Relaxed structures from a DFT study of SiHBr adsorbed on Si-terminated TiSi(210) (axes b < c < a)

They can include metastable forms and reference structures, such as a clean host or a free molecule. Learned potentials proposed many of the starting structures, and made any amorphous part.

A slab (BrHSi33Ti32), relaxed in rev-vdW-DF2 with the first 36 atoms held:
67
Lattice="10.9641 0 0 -4.5495 8.8918 0 0 0 25" pbc="T T F"
Si -0.157 1.901 6
Si 4.657 3.206 6
Si -2.432 6.347 6
Si 2.382 7.652 6
Ti 2.087 3.151 6.142
Ti 6.984 4.295 6.142
Ti -0.188 7.597 6.142
Ti 4.709 8.741 6.142
Ti 1.447 0.019 6.636
Ti 6.344 1.162 6.636
Ti -0.828 4.465 6.636
Ti 4.069 5.608 6.636
Si 3.774 1.107 6.778
Si 8.588 2.413 6.778
Si 1.499 5.553 6.778
Si 6.313 6.859 6.778
Si 8.401 0.67 8.426
Si 2.251 1.975 8.426
Si 6.126 5.116 8.426
Si -0.024 6.421 8.426
Ti -0.319 1.92 8.568
Ti 4.578 3.064 8.568
Ti -2.594 6.366 8.568
Ti 2.303 7.51 8.568
Ti 7.73 3.234 9.062
Ti 1.663 4.377 9.062
Ti 5.455 7.68 9.062
Ti -0.612 8.823 9.062
Si 6.182 1.181 9.204
Si -0.907 4.322 9.204
Si 3.907 5.627 9.204
Si -3.182 8.768 9.204
Si -0.155 0.744 10.852
Si 3.72 3.885 10.852
Si -2.43 5.19 10.852
Si 1.445 8.331 10.852
Ti 8.235 0.689 11.032
Ti 2.181 1.816 11.028
Ti 5.952 5.134 11.042
Ti -0.103 6.269 11.044
Ti 5.315 2 11.523
Ti -0.744 3.143 11.501
Ti 3.041 6.458 11.497
Ti -3.015 7.59 11.507
Si 7.627 3.129 11.617
Si 1.526 4.347 11.621
Si 5.353 7.575 11.629
Si -0.758 8.796 11.673
Ti -0.202 0.616 13.347
Ti 1.339 8.283 13.343
Si 1.314 2.701 13.449
Ti 3.588 3.914 13.372
Ti -2.467 5.052 13.351
Si 6.204 3.893 13.509
Si -0.966 7.154 13.532
Si 3.918 8.349 13.515
Ti 7.941 1.905 13.753
Ti 0.673 5.268 13.771
Ti 5.593 6.326 13.776
Ti 2.96 0.815 13.951
Si 5.394 1.729 14.169
Si -0.886 3.176 14.194
Si 2.967 6.284 14.179
Si -3.216 7.582 14.166
Si 3.967 3.058 15.66
Br 2.612 1.218 16.541
H 4.876 3.093 16.861

A slab (BrHSi33Ti32), relaxed in rev-vdW-DF2 with the first 36 atoms held:
67
Lattice="10.9641 0 0 -4.5495 8.8918 0 0 0 25" pbc="T T F"
Si -0.157 1.901 6
Si 4.657 3.206 6
Si -2.432 6.347 6
Si 2.382 7.652 6
Ti 2.087 3.151 6.142
Ti 6.984 4.295 6.142
Ti -0.188 7.597 6.142
Ti 4.709 8.741 6.142
Ti 1.447 0.019 6.636
Ti 6.344 1.162 6.636
Ti -0.828 4.465 6.636
Ti 4.069 5.608 6.636
Si 3.774 1.107 6.778
Si 8.588 2.413 6.778
Si 1.499 5.553 6.778
Si 6.313 6.859 6.778
Si 8.401 0.67 8.426
Si 2.251 1.975 8.426
Si 6.126 5.116 8.426
Si -0.024 6.421 8.426
Ti -0.319 1.92 8.568
Ti 4.578 3.064 8.568
Ti -2.594 6.366 8.568
Ti 2.303 7.51 8.568
Ti 7.73 3.234 9.062
Ti 1.663 4.377 9.062
Ti 5.455 7.68 9.062
Ti -0.612 8.823 9.062
Si 6.182 1.181 9.204
Si -0.907 4.322 9.204
Si 3.907 5.627 9.204
Si -3.182 8.768 9.204
Si -0.155 0.744 10.852
Si 3.72 3.885 10.852
Si -2.43 5.19 10.852
Si 1.445 8.331 10.852
Ti 8.233 0.691 11.029
Ti 2.189 1.814 11.018
Ti 5.955 5.134 11.034
Ti -0.111 6.279 11.046
Ti 5.322 1.998 11.5
Ti -0.747 3.15 11.498
Ti 3.043 6.451 11.502
Ti -3.016 7.588 11.51
Si 7.625 3.128 11.618
Si 1.522 4.37 11.629
Si 5.347 7.575 11.619
Si -0.758 8.805 11.693
Ti -0.223 0.591 13.348
Si 1.271 2.658 13.342
Ti 3.604 3.892 13.378
Ti -2.467 5.047 13.351
Ti 1.332 8.327 13.358
Si 6.201 3.89 13.508
Si 3.908 8.353 13.512
Si -0.963 7.156 13.553
Ti 7.868 1.881 13.757
Ti 0.668 5.221 13.84
Ti 5.572 6.325 13.759
Ti 2.903 0.826 13.984
Si 5.282 1.79 14.146
Si -0.937 3.13 14.184
Si 2.947 6.297 14.166
Si -3.223 7.562 14.172
H 3.637 3.781 15.338
Si 2.067 3.837 15.502
Br 2.229 1.483 16.439

A slab (BrHSi33Ti32), relaxed in rev-vdW-DF2 with the first 36 atoms held:
67
Lattice="10.9641 0 0 -4.5495 8.8918 0 0 0 25" pbc="T T F"
Si -0.157 1.901 6
Si 4.657 3.206 6
Si -2.432 6.347 6
Si 2.382 7.652 6
Ti 2.087 3.151 6.142
Ti 6.984 4.295 6.142
Ti -0.188 7.597 6.142
Ti 4.709 8.741 6.142
Ti 1.447 0.019 6.636
Ti 6.344 1.162 6.636
Ti -0.828 4.465 6.636
Ti 4.069 5.608 6.636
Si 3.774 1.107 6.778
Si 8.588 2.413 6.778
Si 1.499 5.553 6.778
Si 6.313 6.859 6.778
Si 8.401 0.67 8.426
Si 2.251 1.975 8.426
Si 6.126 5.116 8.426
Si -0.024 6.421 8.426
Ti -0.319 1.92 8.568
Ti 4.578 3.064 8.568
Ti -2.594 6.366 8.568
Ti 2.303 7.51 8.568
Ti 7.73 3.234 9.062
Ti 1.663 4.377 9.062
Ti 5.455 7.68 9.062
Ti -0.612 8.823 9.062
Si 6.182 1.181 9.204
Si -0.907 4.322 9.204
Si 3.907 5.627 9.204
Si -3.182 8.768 9.204
Si -0.155 0.744 10.852
Si 3.72 3.885 10.852
Si -2.43 5.19 10.852
Si 1.445 8.331 10.852
Ti 8.224 0.703 11.029
Ti 2.171 1.825 11.038
Ti 5.957 5.142 11.046
Ti -0.102 6.27 11.032
Ti 5.329 1.998 11.515
Ti -0.747 3.142 11.505
Ti 3.048 6.445 11.502
Ti -3.029 7.589 11.509
Si 1.517 4.352 11.616
Si 5.345 7.585 11.619
Si -0.762 8.794 11.621
Si 7.632 3.128 11.676
Ti -0.202 0.635 13.349
Ti 3.579 3.97 13.345
Ti -2.482 5.098 13.356
Ti 1.304 8.366 13.373
Si 1.31 2.741 13.515
Si 6.194 3.968 13.521
Si -0.979 7.176 13.516
Si 3.908 8.374 13.456
Ti 2.903 0.817 13.76
Ti 0.672 5.282 13.762
Ti 5.581 6.375 13.775
Ti 7.851 1.908 13.959
Si 5.123 1.954 14.123
Si -0.919 3.221 14.16
Si 2.974 6.302 14.172
Si -3.212 7.629 14.198
Si 5.929 0.322 15.68
Br 7.974 1.375 16.55
H 5.137 0.659 16.915

A slab (BrHSi33Ti32), relaxed in rev-vdW-DF2 with the first 36 atoms held:
67
Lattice="10.9641 0 0 -4.5495 8.8918 0 0 0 25" pbc="T T F"
Si -0.157 1.901 6
Si 4.657 3.206 6
Si -2.432 6.347 6
Si 2.382 7.652 6
Ti 2.087 3.151 6.142
Ti 6.984 4.295 6.142
Ti -0.188 7.597 6.142
Ti 4.709 8.741 6.142
Ti 1.447 0.019 6.636
Ti 6.344 1.162 6.636
Ti -0.828 4.465 6.636
Ti 4.069 5.608 6.636
Si 3.774 1.107 6.778
Si 8.588 2.413 6.778
Si 1.499 5.553 6.778
Si 6.313 6.859 6.778
Si 8.401 0.67 8.426
Si 2.251 1.975 8.426
Si 6.126 5.116 8.426
Si -0.024 6.421 8.426
Ti -0.319 1.92 8.568
Ti 4.578 3.064 8.568
Ti -2.594 6.366 8.568
Ti 2.303 7.51 8.568
Ti 7.73 3.234 9.062
Ti 1.663 4.377 9.062
Ti 5.455 7.68 9.062
Ti -0.612 8.823 9.062
Si 6.182 1.181 9.204
Si -0.907 4.322 9.204
Si 3.907 5.627 9.204
Si -3.182 8.768 9.204
Si -0.155 0.744 10.852
Si 3.72 3.885 10.852
Si -2.43 5.19 10.852
Si 1.445 8.331 10.852
Ti 8.229 0.705 11.027
Ti 2.17 1.821 11.043
Ti 5.954 5.145 11.038
Ti -0.1 6.271 11.036
Ti 5.321 2.002 11.513
Ti -0.754 3.136 11.515
Ti 3.044 6.44 11.501
Ti -3.014 7.576 11.5
Si 7.614 3.136 11.64
Si 1.516 4.343 11.627
Si 5.349 7.585 11.621
Si -0.755 8.797 11.632
Ti -2.525 5.123 13.341
Ti -0.214 0.617 13.376
Ti 3.586 3.932 13.356
Ti 1.317 8.368 13.356
Si 3.89 8.369 13.442
Si 1.318 2.74 13.526
Si 6.163 3.919 13.514
Si -0.964 7.177 13.518
Ti 2.942 0.831 13.787
Ti 0.703 5.308 13.771
Ti 5.604 6.356 13.769
Ti 7.871 1.924 13.854
Si 5.231 1.839 14.198
Si -0.926 3.32 14.172
Si 2.987 6.311 14.193
Si -3.197 7.628 14.188
Si 9.819 1.293 15.565
H 8.235 1.448 15.723
Br -0.621 1.752 17.714

A slab (BrHSi33Ti32), relaxed in rev-vdW-DF2 with the first 36 atoms held:
67
Lattice="10.9641 0 0 -4.5495 8.8918 0 0 0 25" pbc="T T F"
Si -0.157 1.901 6
Si 4.657 3.206 6
Si -2.432 6.347 6
Si 2.382 7.652 6
Ti 2.087 3.151 6.142
Ti 6.984 4.295 6.142
Ti -0.188 7.597 6.142
Ti 4.709 8.741 6.142
Ti 1.447 0.019 6.636
Ti 6.344 1.162 6.636
Ti -0.828 4.465 6.636
Ti 4.069 5.608 6.636
Si 3.774 1.107 6.778
Si 8.588 2.413 6.778
Si 1.499 5.553 6.778
Si 6.313 6.859 6.778
Si 8.401 0.67 8.426
Si 2.251 1.975 8.426
Si 6.126 5.116 8.426
Si -0.024 6.421 8.426
Ti -0.319 1.92 8.568
Ti 4.578 3.064 8.568
Ti -2.594 6.366 8.568
Ti 2.303 7.51 8.568
Ti 7.73 3.234 9.062
Ti 1.663 4.377 9.062
Ti 5.455 7.68 9.062
Ti -0.612 8.823 9.062
Si 6.182 1.181 9.204
Si -0.907 4.322 9.204
Si 3.907 5.627 9.204
Si -3.182 8.768 9.204
Si -0.155 0.744 10.852
Si 3.72 3.885 10.852
Si -2.43 5.19 10.852
Si 1.445 8.331 10.852
Ti 8.233 0.688 11.032
Ti 2.165 1.831 11.049
Ti 5.959 5.134 11.029
Ti -0.088 6.26 11.028
Ti 5.317 2.005 11.502
Ti -0.738 3.142 11.511
Ti 3.048 6.442 11.502
Ti -3.025 7.593 11.489
Si 7.625 3.128 11.619
Si 5.349 7.572 11.617
Si -0.757 8.817 11.634
Si 1.519 4.357 11.694
Ti 1.339 8.344 13.35
Ti -0.187 0.598 13.351
Ti 3.611 3.879 13.365
Ti -2.487 5.037 13.351
Si -0.997 7.121 13.365
Si 6.188 3.902 13.512
Si 3.932 8.337 13.509
Si 1.322 2.702 13.557
Ti 7.864 1.882 13.759
Ti 5.589 6.32 13.755
Ti 2.946 0.762 13.864
Ti 0.631 5.271 13.972
Si 5.241 1.835 14.162
Si -0.937 3.116 14.178
Si 2.998 6.244 14.155
Si -3.218 7.564 14.159
Si 0.236 8.159 15.505
H -1.14 8.869 15.824
Br -0.139 5.891 16.476
